Relaxed crystal structures

ZnAs2 (I4122), relaxed in r2SCAN:
{"group": "I4_122", "cell": {"a": 7.652, "c": 4.398}, "sites": [["Zn", "4b", 0, 0, 0.5], ["As", "8f", 0.0495, 0.25, 0.125]]}

NaZn2ScS4 (P-3m1), relaxed in r2SCAN:
{"group": "P-3m1", "cell": {"a": 3.776, "c": 12.953}, "sites": [["Na", "1a", 0, 0, 0], ["Sc", "1b", 0, 0, 0.5], ["S", "2d", "1/3", "2/3", 0.1465], ["Zn", "2d", "2/3", "1/3", 0.2144], ["S", "2d", "2/3", "1/3", 0.3931]]}

RbZn2ScS4 (P-3m1), relaxed in r2SCAN:
{"group": "P-3m1", "cell": {"a": 3.824, "c": 13.915}, "sites": [["Rb", "1a", 0, 0, 0], ["Sc", "1b", 0, 0, 0.5], ["S", "2d", "1/3", "2/3", 0.1748], ["Zn", "2d", "2/3", "1/3", 0.2354], ["S", "2d", "2/3", "1/3", 0.4019]]}

NaZn3ScS5 (R3m), relaxed in r2SCAN:
{"group": "R3m", "cell": {"a": 3.783, "c": 48.186}, "sites": [["Na", "3a", 0, 0, 0], ["Sc", "3a", 0, 0, 0.1343], ["Zn", "3a", 0, 0, 0.3909], ["Zn", "3a", 0, 0, 0.8779], ["Zn", "3a", 0, 0, 0.6091], ["S", "3a", 0, 0, 0.706], ["S", "3a", 0, 0, 0.4389], ["S", "3a", 0, 0, 0.8297], ["S", "3a", 0, 0, 0.5609], ["S", "3a", 0, 0, 0.294]]}

NaZn2ScS4 (P-3m1), relaxed in r2SCAN:
{"group": "P-3m1", "cell": {"a": 3.782, "c": 25.731}, "sites": [["Sc", "1a", 0, 0, 0], ["Sc", "1b", 0, 0, 0.5], ["S", "2d", "1/3", "2/3", 0.0552], ["Na", "2d", "2/3", "1/3", 0.127], ["S", "2c", 0, 0, 0.2008], ["Zn", "2d", "1/3", "2/3", 0.2351], ["S", "2d", "1/3", "2/3", 0.3253], ["Zn", "2d", "2/3", "1/3", 0.3558], ["S", "2d", "2/3", "1/3", 0.4462]]}

KZn2ScS4 (P-3m1), relaxed in r2SCAN:
{"group": "P-3m1", "cell": {"a": 3.815, "c": 27.062}, "sites": [["Sc", "1a", 0, 0, 0], ["Sc", "1b", 0, 0, 0.5], ["S", "2d", "1/3", "2/3", 0.0519], ["K", "2d", "2/3", "1/3", 0.1343], ["S", "2c", 0, 0, 0.2177], ["Zn", "2d", "1/3", "2/3", 0.2492], ["S", "2d", "1/3", "2/3", 0.335], ["Zn", "2d", "2/3", "1/3", 0.3633], ["S", "2d", "2/3", "1/3", 0.4494]]}

NaZn3ScS5 (P-3m1), relaxed in r2SCAN:
{"group": "P-3m1", "cell": {"a": 3.787, "c": 31.974}, "sites": [["Sc", "1a", 0, 0, 0], ["Sc", "1b", 0, 0, 0.5], ["S", "2d", "1/3", "2/3", 0.0444], ["Na", "2d", "2/3", "1/3", 0.1021], ["S", "2c", 0, 0, 0.1615], ["Zn", "2d", "1/3", "2/3", 0.189], ["S", "2d", "1/3", "2/3", 0.2616], ["Zn", "2d", "2/3", "1/3", 0.2864], ["S", "2d", "2/3", "1/3", 0.3594], ["Zn", "2d", "1/3", "2/3", 0.3841], ["S", "2d", "1/3", "2/3", 0.4568]]}

Na2Zn5Sc2S9 (P3m1), relaxed in r2SCAN:
{"group": "P3m1", "cell": {"a": 3.785, "c": 28.854}, "sites": [["Sc", "1a", 0, 0, 0], ["S", "1b", "1/3", "2/3", 0.0492], ["Na", "1c", "2/3", "1/3", 0.1132], ["S", "1a", 0, 0, 0.179], ["Zn", "1b", "1/3", "2/3", 0.2096], ["S", "1b", "1/3", "2/3", 0.2901], ["Zn", "1a", 0, 0, 0.3176], ["S", "1a", 0, 0, 0.3983], ["Zn", "1c", "2/3", "1/3", 0.4258], ["S", "1c", "2/3", "1/3", 0.5064], ["Sc", "1a", 0, 0, 0.5543], ["S", "1b", "1/3", "2/3", 0.6022], ["Zn", "1b", "1/3", "2/3", 0.6828], ["S", "1c", "2/3", "1/3", 0.7101], ["Zn", "1c", "2/3", "1/3", 0.7905], ["S", "1a", 0, 0, 0.821], ["Na", "1b", "1/3", "2/3", 0.8868], ["S", "1c", "2/3", "1/3", 0.9508]]}

NaZn2ScS4 (P3m1), relaxed in r2SCAN:
{"group": "P3m1", "cell": {"a": 3.784, "c": 25.648}, "sites": [["Sc", "1a", 0, 0, 0], ["S", "1b", "1/3", "2/3", 0.0554], ["Na", "1c", "2/3", "1/3", 0.1273], ["S", "1a", 0, 0, 0.2015], ["Zn", "1b", "1/3", "2/3", 0.2357], ["S", "1b", "1/3", "2/3", 0.3262], ["Zn", "1c", "2/3", "1/3", 0.357], ["S", "1c", "2/3", "1/3", 0.448], ["Zn", "1a", 0, 0, 0.4789], ["S", "1a", 0, 0, 0.5698], ["Zn", "1b", "1/3", "2/3", 0.6005], ["S", "1b", "1/3", "2/3", 0.6912], ["Sc", "1c", "2/3", "1/3", 0.745], ["S", "1a", 0, 0, 0.8004], ["Na", "1b", "1/3", "2/3", 0.8725], ["S", "1c", "2/3", "1/3", 0.9447]]}

NaZn2ScS4 (Pmn21), relaxed in r2SCAN:
{"group": "Pmn2_1", "cell": {"a": 7.975, "b": 7.055, "c": 6.481}, "sites": [["Zn", "4b", 0.2529, 0.3405, 0], ["Na", "2a", 0, 0.836, -0.0023], ["Sc", "2a", 0, 0.1784, 0.5], ["S", "4b", 0.2348, 0.3557, 0.3602], ["S", "2a", 0, 0.2044, 0.8771], ["S", "2a", 0, 0.8352, 0.4199]]}
